Relaxed structures: P-6m2 InSe(0001) on Fd-3m Si(110)

6 cells of InSe(0001) on 4 of Si(110), with [1-210] along [1-10]; the film is strained by +3.9% and −4.6% in the plane and +0.3% along its normal. The learned potential PET-MAD placed the film on the substrate, for up to three pairs of terminations. DFT then relaxed up to 6 Å on each side of the interface, with the rest of the substrate held and the rest of the film rigid, and the same atoms of each slab alone.

The interface (8 H, 48 In, 48 Se and 96 Si atoms), relaxed in r2SCAN+rVV10:
200
Lattice="3.8403 0 0 0 21.724 0 0 0 69.12" pbc="T T F"
H 0.008 2.223 7.113
H 1.932 4.58 7.113
H 0.008 7.654 7.113
H 1.932 10.011 7.113
H 0.008 13.085 7.113
H 1.932 15.442 7.113
H 0.008 18.516 7.113
H 1.932 20.873 7.113
Si 1.927 0.02 8.328
Si 0.008 1.355 8.329
Si 1.927 5.451 8.328
Si 0.008 6.786 8.329
Si 1.927 10.882 8.328
Si 0.008 12.217 8.329
Si 1.927 16.313 8.328
Si 0.008 17.648 8.329
Si 0.006 2.723 10.229
Si 1.927 4.077 10.227
Si 0.006 8.154 10.229
Si 1.927 9.508 10.227
Si 0.006 13.585 10.229
Si 1.927 14.939 10.227
Si 0.006 19.016 10.229
Si 1.927 20.37 10.227
Si 1.922 0.004 12.143
Si 0.004 1.359 12.141
Si 1.922 5.435 12.143
Si 0.004 6.79 12.141
Si 1.922 10.866 12.143
Si 0.004 12.221 12.141
Si 1.922 16.297 12.143
Si 0.004 17.652 12.141
Si 0 2.715 14.056
Si 1.92 4.073 14.056
Si 0 8.146 14.056
Si 1.92 9.504 14.056
Si 0 13.578 14.056
Si 1.92 14.935 14.056
Si 0 19.009 14.056
Si 1.92 20.366 14.056
Si 1.92 0 15.976
Si 0 1.358 15.976
Si 1.92 5.431 15.976
Si 0 6.789 15.976
Si 1.92 10.862 15.976
Si 0 12.22 15.976
Si 1.92 16.293 15.976
Si 0 17.651 15.976
Si 0 2.715 17.896
Si 1.92 4.073 17.896
Si 0 8.146 17.896
Si 1.92 9.504 17.896
Si 0 13.578 17.896
Si 1.92 14.935 17.896
Si 0 19.009 17.896
Si 1.92 20.366 17.896
Si 1.92 0 19.816
Si 0 1.358 19.816
Si 1.92 5.431 19.816
Si 0 6.789 19.816
Si 1.92 10.862 19.816
Si 0 12.22 19.816
Si 1.92 16.293 19.816
Si 0 17.651 19.816
Si 0 2.715 21.736
Si 1.92 4.073 21.736
Si 0 8.146 21.736
Si 1.92 9.504 21.736
Si 0 13.578 21.736
Si 1.92 14.935 21.736
Si 0 19.009 21.736
Si 1.92 20.366 21.736
Si 1.92 0 23.657
Si 0 1.358 23.657
Si 1.92 5.431 23.657
Si 0 6.789 23.657
Si 1.92 10.862 23.657
Si 0 12.22 23.657
Si 1.92 16.293 23.657
Si 0 17.651 23.657
Si 3.825 8.162 25.536
Si 1.904 9.477 25.527
Si 3.825 2.727 25.609
Si 1.905 4.087 25.577
Si 3.825 13.572 25.575
Si 1.905 14.925 25.605
Si 3.826 18.991 25.606
Si 1.906 20.379 25.599
Si 3.813 6.804 27.416
Si 1.889 10.836 27.408
Si 3.809 12.149 27.443
Si 1.895 0.111 27.467
Si 1.893 5.48 27.465
Si 3.813 17.547 27.503
Si 3.815 1.463 27.621
Si 1.893 16.198 27.604
Si 3.802 8.178 29.314
Si 1.882 9.506 29.326
Si 3.816 19.04 29.273
Si 1.896 20.353 29.25
Si 3.803 3.099 29.37
Si 1.88 14.614 29.397
Si 1.883 4.425 29.526
Si 3.799 13.287 29.466
Se 1.819 21.595 31.151
Se 3.789 7.019 31.353
Se 1.864 10.519 31.421
Se 3.719 18.193 31.412
Se 3.784 2.787 31.717
Se 1.851 14.942 31.718
In 3.775 12.525 32.112
In 1.852 4.642 32.509
In 1.866 8.231 32.775
In 1.792 19.526 32.995
In 3.715 0.585 33.198
In 3.758 16.184 33.285
In 3.755 4.694 35.145
In 3.748 12.048 35.258
In 3.74 19.253 35.339
In 1.82 1.126 35.411
In 1.83 15.673 35.431
In 1.827 8.351 35.531
Se 1.828 3.463 36.657
Se 3.748 7.083 36.657
Se 1.828 10.704 36.657
Se 3.748 14.325 36.657
Se 1.828 17.945 36.657
Se 3.748 21.566 36.657
Se 1.827 1.097 39.792
Se 3.747 4.718 39.792
Se 1.827 8.339 39.792
Se 3.747 11.959 39.792
Se 1.827 15.58 39.792
Se 3.747 19.201 39.792
In 3.746 2.371 41.065
In 1.826 5.991 41.065
In 3.746 9.612 41.065
In 1.826 13.233 41.065
In 3.746 16.853 41.065
In 1.826 20.474 41.065
In 3.748 2.36 43.851
In 1.828 5.98 43.851
In 3.748 9.601 43.851
In 1.828 13.222 43.851
In 3.748 16.842 43.851
In 1.828 20.463 43.851
Se 1.828 1.088 45.123
Se 3.748 4.708 45.123
Se 1.828 8.329 45.123
Se 3.748 11.95 45.123
Se 1.828 15.57 45.123
Se 3.748 19.191 45.123
Se 1.827 3.473 48.256
Se 3.747 7.093 48.256
Se 1.827 10.714 48.256
Se 3.747 14.335 48.256
Se 1.827 17.955 48.256
Se 3.747 21.576 48.256
In 1.827 1.129 49.531
In 3.747 4.749 49.531
In 1.827 8.37 49.531
In 3.747 11.991 49.531
In 1.827 15.611 49.531
In 3.747 19.232 49.531
In 1.829 1.118 52.318
In 3.749 4.738 52.318
In 1.829 8.359 52.318
In 3.749 11.98 52.318
In 1.829 15.6 52.318
In 3.749 19.221 52.318
Se 1.828 3.463 53.591
Se 3.748 7.083 53.591
Se 1.828 10.704 53.591
Se 3.748 14.325 53.591
Se 1.828 17.945 53.591
Se 3.748 21.566 53.591
Se 1.827 1.097 56.726
Se 3.747 4.718 56.726
Se 1.827 8.339 56.726
Se 3.747 11.959 56.726
Se 1.827 15.58 56.726
Se 3.747 19.201 56.726
In 3.746 2.371 57.999
In 1.826 5.991 57.999
In 3.746 9.612 57.999
In 1.826 13.233 57.999
In 3.746 16.853 57.999
In 1.826 20.474 57.999
In 3.755 2.362 60.786
In 1.835 5.983 60.786
In 3.755 9.604 60.786
In 1.835 13.224 60.786
In 3.755 16.845 60.786
In 1.835 20.466 60.786
Se 1.834 1.09 62.061
Se 3.754 4.71 62.061
Se 1.834 8.331 62.061
Se 3.754 11.952 62.061
Se 1.834 15.572 62.061
Se 3.754 19.193 62.061

The strained slab of P-6m2 InSe(0001) alone (48 In and 48 Se atoms), relaxed in r2SCAN+rVV10:
96
Lattice="3.8403 0 0 0 21.724 0 0 0 44.8" pbc="T T F"
Se 1.51 3.464 7.029
Se 3.43 7.084 7.029
Se 1.509 10.704 7.028
Se 3.429 14.325 7.028
Se 1.51 17.944 7.029
Se 3.43 21.565 7.03
In 1.51 1.117 8.304
In 3.43 4.738 8.304
In 1.51 8.358 8.304
In 3.43 11.979 8.303
In 1.51 15.598 8.303
In 3.43 19.218 8.304
In 1.502 1.135 11.096
In 3.422 4.755 11.096
In 1.502 8.376 11.096
In 3.422 11.996 11.096
In 1.502 15.617 11.096
In 3.422 19.237 11.096
Se 1.502 3.476 12.368
Se 3.422 7.096 12.368
Se 1.502 10.717 12.368
Se 3.422 14.338 12.368
Se 1.502 17.958 12.368
Se 3.422 21.579 12.368
Se 1.501 1.11 15.503
Se 3.421 4.731 15.503
Se 1.501 8.351 15.503
Se 3.421 11.972 15.503
Se 1.501 15.593 15.503
Se 3.421 19.213 15.503
In 3.421 2.384 16.776
In 1.5 6.004 16.776
In 3.421 9.625 16.776
In 1.5 13.246 16.776
In 3.421 16.866 16.776
In 1.5 20.487 16.776
In 3.422 2.373 19.562
In 1.502 5.993 19.562
In 3.422 9.614 19.562
In 1.502 13.234 19.562
In 3.422 16.855 19.562
In 1.502 20.476 19.562
Se 1.502 1.101 20.834
Se 3.422 4.721 20.834
Se 1.502 8.342 20.834
Se 3.422 11.963 20.834
Se 1.502 15.583 20.834
Se 3.422 19.204 20.834
Se 1.501 3.486 23.967
Se 3.421 7.106 23.967
Se 1.501 10.727 23.967
Se 3.421 14.348 23.967
Se 1.501 17.968 23.967
Se 3.421 21.589 23.967
In 1.501 1.142 25.242
In 3.421 4.762 25.242
In 1.501 8.383 25.242
In 3.421 12.004 25.242
In 1.501 15.624 25.242
In 3.421 19.245 25.242
In 1.503 1.131 28.029
In 3.423 4.751 28.029
In 1.503 8.372 28.029
In 3.423 11.993 28.029
In 1.503 15.613 28.029
In 3.423 19.234 28.029
Se 1.502 3.476 29.302
Se 3.422 7.096 29.302
Se 1.502 10.717 29.302
Se 3.422 14.338 29.302
Se 1.502 17.958 29.302
Se 3.422 21.579 29.302
Se 1.501 1.11 32.437
Se 3.421 4.731 32.437
Se 1.501 8.351 32.437
Se 3.421 11.972 32.437
Se 1.501 15.593 32.437
Se 3.421 19.213 32.437
In 3.421 2.384 33.71
In 1.5 6.004 33.71
In 3.421 9.625 33.71
In 1.5 13.246 33.71
In 3.421 16.866 33.71
In 1.5 20.487 33.71
In 3.429 2.375 36.497
In 1.509 5.996 36.497
In 3.429 9.617 36.497
In 1.509 13.237 36.497
In 3.429 16.858 36.497
In 1.509 20.479 36.497
Se 1.508 1.103 37.772
Se 3.429 4.723 37.772
Se 1.508 8.344 37.772
Se 3.429 11.965 37.772
Se 1.508 15.585 37.772
Se 3.429 19.206 37.772
